Relaxed structures from a DFT study of the aqueous equilibrium [Sb(H3SiO4)(OH)2(H2O)] ⇌ [Sb(H2SiO4)(OH)2(H2O)]⁻ + H⁺; ligand, in any protonation state: silicate

They can include metastable forms and fragments. Learned potentials proposed many of the starting structures.

A dissolved species (5 H, 6 O, 1 Sb and 1 Si atoms, singlet), relaxed in B3LYP-D4 in a continuum of water:
13
pbc="F F F"
Sb -1.978 0.385 0.824
O -0.634 -1.072 0.435
Si 0.809 -0.898 -0.31
O 0.567 -0.426 -1.865
O 1.704 0.188 0.541
O 1.649 -2.291 -0.445
O -1.649 1.202 -0.994
O -0.513 1.612 1.493
H -0.183 0.2 -1.935
H 2.099 -2.638 0.34
H 1.138 0.843 1.01
H -2.445 1.164 -1.551
H -0.565 1.731 2.457

A dissolved species (7 H, 7 O, 1 Sb and 1 Si atoms, singlet), relaxed in B3LYP-D4 in a continuum of water:
16
pbc="F F F"
Sb -1.239 1.344 0.408
O -0.186 0.15 -0.844
Si 0.456 -1.333 -0.74
O 0.45 -2.129 -2.179
O -0.362 -2.22 0.371
O 2.044 -1.158 -0.355
O -1.903 -0.311 1.461
O 0.41 3.066 -0.759
O 0.247 1.484 1.758
H -1.001 -1.668 0.897
H 2.607 -1.946 -0.354
H 1.331 2.867 -0.524
H -2.857 -0.445 1.339
H -0.397 -2.465 -2.508
H 0.255 3.96 -0.414
H 0.144 0.803 2.444

A dissolved species (5 H, 6 O, 1 Sb and 1 Si atoms, singlet), relaxed in B3LYP-D4 in a continuum of water:
13
pbc="F F F"
Sb -0.458 2.066 0.518
O 1.059 0.792 0.161
Si 0.953 -0.786 -0.251
O 0.061 -0.918 -1.622
O 0.307 -1.624 1.009
O 2.394 -1.461 -0.619
O -1.471 1.376 -1.102
O -1.291 0.604 1.632
H -0.366 -1.096 1.488
H 2.979 -1.727 0.106
H -1.541 2.052 -1.797
H -0.595 -0.189 -1.702
H -2.032 0.911 2.18

A dissolved species (5 H, 6 O, 1 Sb and 1 Si atoms, singlet), relaxed in B3LYP-D4 in a continuum of water:
13
pbc="F F F"
Sb 0.53 -1.156 2.012
O -0.384 0.481 1.247
Si -0.584 0.871 -0.318
O 0.956 1.07 -0.884
O -1.501 2.204 -0.541
O -1.379 -0.311 -1.125
O -0.141 -2.272 0.449
O 2.25 -0.751 1.071
H 1.098 1.172 -1.837
H -1.125 3.073 -0.332
H -1.116 -1.196 -0.784
H -0.704 -3.005 0.753
H 2.101 -0.18 0.29

A dissolved species (5 H, 6 O, 1 Sb and 1 Si atoms, singlet), relaxed in B3LYP-D4 in a continuum of water:
13
pbc="F F F"
Sb 0.34 1.302 0.836
O 1.656 -0.354 0.998
Si 1.263 -0.984 -0.46
O 0.611 -2.49 -0.455
O 0.184 0.187 -0.903
O 2.581 -1.096 -1.424
O -0.999 0.202 1.857
O -1.697 2.329 -0.254
H -0.238 -2.614 -0.004
H -1.78 0.73 2.096
H 2.595 -1.758 -2.131
H -2.182 2.899 0.366
H -2.335 1.647 -0.523

A dissolved species (5 H, 6 O, 1 Sb and 1 Si atoms, singlet), relaxed in B3LYP-D4 in a continuum of water:
13
pbc="F F F"
Sb 1.379 0.762 0.03
O 1.398 -1.348 0.242
Si -0.023 -1.575 -0.537
O 0.174 -2.526 -1.856
O -0.322 0.013 -0.88
O -1.223 -2.291 0.324
O 0.558 0.84 1.864
O 0.06 2.879 -0.39
H -0.566 -3.073 -2.157
H -1.543 -1.841 1.12
H 0.55 1.75 2.207
H -0.86 2.786 -0.089
H 0.418 3.624 0.123

A dissolved species (7 H, 7 O, 1 Sb and 1 Si atoms, singlet), relaxed in B3LYP-D4 in a continuum of water:
16
pbc="F F F"
Sb -0.549 -1.423 0.448
O -1.594 0.331 0.486
Si -1.06 1.825 0.128
O 0.154 2.236 1.158
O -0.582 1.858 -1.449
O -2.178 3.001 0.345
O 1.461 -3.111 0.193
O 0.899 -0.404 1.449
O 0.079 -0.831 -1.395
H -0.24 0.98 -1.73
H -2.881 3.097 -0.316
H 0.747 -1.426 -1.771
H 1.182 -3.886 -0.323
H 1.685 -0.942 1.641
H 2.214 -2.743 -0.298
H 0.662 1.439 1.431

A dissolved species with 12 outer waters (29 H, 18 O, 1 Sb and 1 Si atoms, singlet), relaxed in B3LYP-D4 in a continuum of water:
49
pbc="F F F"
Sb -2.473 -1.934 0.546
O -1.099 -2.664 -0.709
Si 0.463 -2.342 -1.065
O 0.564 -1.587 -2.512
O 1.071 -1.402 0.149
O 1.359 -3.694 -1.213
O -2.526 -0.153 -0.408
O -1.002 -1.36 1.829
H -0.265 -1.091 -2.782
H 1.533 -4.177 -0.36
H 0.417 -1.266 0.887
H -3.117 0.454 0.113
H -1.171 -0.477 2.255
O 0.493 2.462 1.326
H 1.26 1.934 1.002
H -0.088 2.515 0.528
O -3.785 1.526 1.362
H -3.716 2.405 0.924
H -2.989 1.472 1.936
O 2.446 0.95 0.048
H 2.019 0.062 0.109
H 3.356 0.839 0.406
O -1.654 -0.22 -3.089
H -2.066 -0.149 -2.199
H -1.244 0.656 -3.256
O -1.187 2.332 -0.824
H -0.784 2.349 -1.724
H -1.524 1.418 -0.71
O 5.04 0.714 1.016
H 5.48 -0.082 0.677
H 5.076 0.618 1.981
O 2.167 0.734 -2.717
H 2.354 0.917 -1.766
H 1.718 -0.139 -2.696
O 1.696 -4.906 1.167
H 2.614 -4.854 1.473
H 1.173 -4.391 1.835
O -0.088 2.098 -3.311
H 0.805 1.684 -3.158
H 0.032 2.793 -3.974
O -3.286 3.89 -0.056
H -3.907 4.022 -0.789
H -2.52 3.403 -0.451
O -1.375 1.152 2.775
H -1.278 1.34 3.721
H -0.634 1.64 2.319
O 0.18 -3.534 2.99
H -0.235 -2.709 2.636
H 0.699 -3.248 3.758

A dissolved species with 12 outer waters (31 H, 19 O, 1 Sb and 1 Si atoms, singlet), relaxed in B3LYP-D4 in a continuum of water:
52
pbc="F F F"
Sb -0.814 -2.082 1.346
O -1.471 -0.106 1.529
Si -0.603 1.23 1.172
O 0.759 1.246 2.103
O -0.177 1.103 -0.431
O -1.367 2.635 1.404
O 0.778 -4.072 0.846
O 0.794 -1.419 2.392
O -0.222 -1.52 -0.523
H -0.098 0.132 -0.658
H -2.013 2.961 0.706
H 0.558 -2.008 -0.886
H 1.183 -3.868 -0.027
H 1.589 -2.008 2.381
H 1.538 -3.972 1.458
H 0.971 0.319 2.385
O 2.021 -2.856 -1.308
H 2.747 -2.325 -0.894
H 2.272 -3.005 -2.231
O 0.06 -0.906 5.016
H 0.331 -1.131 4.096
H 0.343 -1.665 5.547
O 3.835 -1.403 0.133
H 4.765 -1.394 -0.139
H 3.589 -0.449 0.283
O -3.888 -0.377 0.147
H -3.468 -0.57 -0.724
H -3.115 -0.216 0.733
O 3.175 1.208 0.539
H 2.901 1.574 -0.327
H 2.371 1.29 1.095
O -5.276 1.952 0.113
H -5.936 1.908 -0.596
H -4.816 1.071 0.096
O -1.821 1.92 -2.464
H -1.222 2.377 -3.098
H -1.217 1.66 -1.73
O -3.05 3.452 -0.476
H -3.897 2.974 -0.294
H -2.687 3.013 -1.28
O 1.913 2.024 -1.947
H 2.174 1.237 -2.45
H 1.141 1.728 -1.407
O -2.424 -0.889 -2.184
H -2.233 0.031 -2.462
H -1.629 -1.164 -1.675
O 3.002 -3.019 2.174
H 3.618 -3.092 2.918
H 3.447 -2.458 1.491
O 0.219 3.216 -3.881
H 0.895 2.853 -3.264
H 0.456 2.858 -4.75

A dissolved species with 12 outer waters (33 H, 20 O, 1 Sb and 1 Si atoms, singlet), relaxed in B3LYP-D4 in a continuum of water:
55
pbc="F F F"
Sb 1.664 -1.508 -0.685
O 1.322 -0.458 -2.427
Si 1.104 1.149 -2.548
O 2.427 1.918 -1.949
O 0.882 1.712 -4.051
O -0.251 1.515 -1.647
O 1.765 -2.546 1.786
O 0.248 -0.346 0.242
O 3.103 -0.153 -0.269
O -1.161 -2.893 -1.14
H 2.866 1.343 -1.274
H 0.026 1.514 -4.523
H -0.294 0.926 -0.849
H 2.096 -2.081 2.594
H 2.302 -3.369 1.692
H -0.393 -0.903 0.725
H 3.188 0.108 0.686
H -1.16 -2.904 -0.154
H -1.104 -3.822 -1.408
O 3.352 0.855 2.269
H 3.228 0.147 2.937
H 2.472 1.296 2.245
O -4.005 3.152 -1.707
H -4.548 2.87 -0.955
H -3.657 2.314 -2.101
O -1.411 3.937 -0.969
H -0.946 3.117 -1.25
H -2.357 3.749 -1.169
O -2.718 0.997 -2.816
H -1.859 1.164 -2.363
H -2.963 0.071 -2.564
O -0.944 -2.568 1.583
H 0.006 -2.703 1.82
H -1.472 -2.922 2.312
O -3.342 -1.583 -2.165
H -4.048 -1.653 -1.505
H -2.573 -2.068 -1.771
O -0.784 3.869 1.674
H -1.077 3.919 0.725
H -1.603 3.827 2.189
O 2.496 -1.147 4.011
H 2.841 -1.556 4.819
H 1.624 -0.734 4.248
O 3.279 -4.804 1.375
H 3.073 -5.182 0.505
H 3.121 -5.531 1.998
O 0.704 1.601 2.09
H 0.531 0.96 1.358
H 0.166 2.41 1.904
O 0.122 0.123 4.293
H -0.606 -0.47 4.053
H 0.255 0.701 3.495
O -1.474 1.209 -5.238
H -1.48 0.359 -5.703
H -2.032 1.069 -4.431

A dissolved species (6 H, 7 O, 1 Sb and 1 Si atoms, charge -1, singlet), relaxed in B3LYP-D4 in a continuum of water:
15
pbc="F F F"
Sb -0.59 1.47 0.909
O -0.533 0.799 -1.207
Si 0.125 -0.57 -1.731
O -0.641 -1.863 -1.03
O 0.075 -0.813 -3.363
O 1.746 -0.597 -1.404
O 1.393 0.945 0.81
O -1.321 -0.43 1.174
O -0.248 1.354 3.028
H -0.779 -1.059 -3.746
H -0.984 -1.585 -0.146
H 1.901 -0.09 -0.571
H -1.31 -0.639 2.122
H 1.75 0.913 1.713
H -0.584 2.165 3.442

A dissolved species (6 H, 7 O, 1 Sb and 1 Si atoms, charge -1, singlet), relaxed in B3LYP-D4 in a continuum of water:
15
pbc="F F F"
Sb -1.149 -1.224 1.047
O 1.564 -0.621 -2.366
Si 0.812 0.362 -1.246
O 0.156 1.57 -2.199
O 1.754 0.929 -0.103
O -0.418 -0.581 -0.701
O -2.972 -1.341 0.123
O -1.712 0.618 1.672
O 1.094 -0.159 2.098
H 2.343 -0.242 -2.799
H -0.143 2.358 -1.721
H -3.483 -2.081 0.489
H -0.991 1.008 2.193
H 1.705 -0.889 2.276
H 1.44 0.294 1.237

A dissolved species (4 H, 6 O, 1 Sb and 1 Si atoms, charge -1, singlet), relaxed in B3LYP-D4 in a continuum of water:
12
pbc="F F F"
Sb 0.262 -1.916 -1.095
O -0.107 2.668 -0.612
Si -0.219 1.105 -0.059
O 0.991 1.08 1.093
O -1.651 0.666 0.457
O 0.303 0.085 -1.271
O -1.534 -1.909 -0.223
O 1.191 -1.82 0.723
H -0.906 3.025 -1.027
H 1.288 0.162 1.243
H -1.709 -0.964 0.097
H 2.092 -2.182 0.675

A dissolved species (4 H, 6 O, 1 Sb and 1 Si atoms, charge -1, singlet), relaxed in B3LYP-D4 in a continuum of water:
12
pbc="F F F"
Sb 0.831 0.263 2.106
O -0.833 0.558 0.894
Si -0.721 0.317 -0.715
O 0.551 1.188 -1.281
O -0.543 -1.299 -0.998
O -2.077 0.71 -1.551
O 1.047 -1.642 1.312
O 2.053 1.038 0.852
H -2.261 1.648 -1.704
H 1.256 1.224 -0.544
H 0.686 -2.308 1.92
H 0.012 -1.699 -0.29

A dissolved species with 12 outer waters (30 H, 19 O, 1 Sb and 1 Si atoms, charge -1, singlet), relaxed in B3LYP-D4 in a continuum of water:
51
pbc="F F F"
Sb -0.588 0.379 1.286
O -0.464 0.214 -0.898
Si 0.372 -0.863 -1.758
O -0.107 -2.385 -1.306
O 0.183 -0.729 -3.381
O 1.993 -0.672 -1.518
O 1.433 0.112 1.095
O -1.045 -1.615 1.113
O -0.194 -0.015 3.424
H -0.632 -1.154 -3.777
H -0.48 -2.352 -0.388
H 2.157 -0.417 -0.585
H -0.909 -2.106 1.955
H 1.892 0.202 1.954
H -0.873 0.449 3.94
O -3.717 -0.73 -2.518
H -3.295 0.155 -2.4
H -3.61 -1.181 -1.646
O -0.164 1.95 -4.003
H 0.169 2.191 -4.881
H 0.03 0.989 -3.893
O -0.398 -2.647 3.654
H -0.311 -1.652 3.725
H -1.153 -2.878 4.215
O -3.445 -2.043 -0.096
H -2.594 -1.87 0.384
H -4.142 -1.797 0.53
O 2.312 2.552 0.067
H 1.658 2.861 -0.603
H 2.007 1.655 0.333
O 2.106 3.443 2.642
H 2.844 4.041 2.832
H 2.19 3.225 1.678
O -2.041 -1.861 -4.298
H -2.307 -1.553 -5.177
H -2.711 -1.471 -3.668
O 0.506 3.513 -1.811
H 0.321 2.945 -2.596
H -0.356 3.604 -1.376
O 2.295 0.899 3.774
H 2.262 1.825 3.438
H 1.344 0.599 3.788
O -2.353 1.649 -2.11
H -1.649 1.148 -1.615
H -1.89 1.921 -2.923
O 1.663 -4.488 -1.548
H 1.174 -5.198 -1.988
H 1.012 -3.752 -1.465
O 3.474 0.735 6.235
H 3.003 1.356 6.809
H 3.029 0.818 5.355

A dissolved species with 12 outer waters (30 H, 19 O, 1 Sb and 1 Si atoms, charge -1, singlet), relaxed in B3LYP-D4 in a continuum of water:
51
pbc="F F F"
Sb -0.872 -1.805 1.277
O 1.842 -1.41 -2.37
Si 1.411 -0.618 -0.988
O 0.893 0.882 -1.493
O 2.595 -0.48 0.082
O 0.125 -1.46 -0.422
O -2.447 -2.34 0.121
O -1.66 0.055 1.446
O 1.47 -0.594 2.444
H 2.672 -1.083 -2.794
H 0.818 1.596 -0.801
H -3.315 -2.203 0.575
H -1.108 0.658 1.993
H 1.886 -1.353 2.909
H 1.972 -0.509 1.576
O -4.94 -1.821 1.224
H -5.155 -1.028 0.67
H -4.849 -1.478 2.126
O 4.806 0.576 -0.853
H 3.953 0.221 -0.447
H 4.742 1.54 -0.781
O 3.773 -2.745 0.786
H 3.355 -1.882 0.484
H 4.728 -2.612 0.696
O -5.391 0.289 -0.451
H -4.504 0.735 -0.497
H -5.998 0.966 -0.117
O 4.226 -0.41 -3.337
H 4.084 0.319 -3.96
H 4.512 0.025 -2.492
O -2.913 1.396 -0.507
H -2.455 1.177 -1.353
H -2.427 0.881 0.194
O -1.468 0.793 -2.769
H -0.559 0.864 -2.371
H -1.479 1.386 -3.535
O 0.655 2.86 0.314
H -0.212 3.286 0.112
H 0.538 2.49 1.218
O -1.844 3.901 -0.283
H -2.242 4.372 0.465
H -2.316 3.03 -0.322
O -2.686 -1.749 -2.544
H -2.252 -0.881 -2.67
H -2.582 -1.94 -1.58
O 2.775 -2.889 3.322
H 3.482 -2.76 3.971
H 3.23 -2.895 2.44
O 0.186 1.68 2.785
H 0.181 2.097 3.659
H 0.762 0.873 2.852
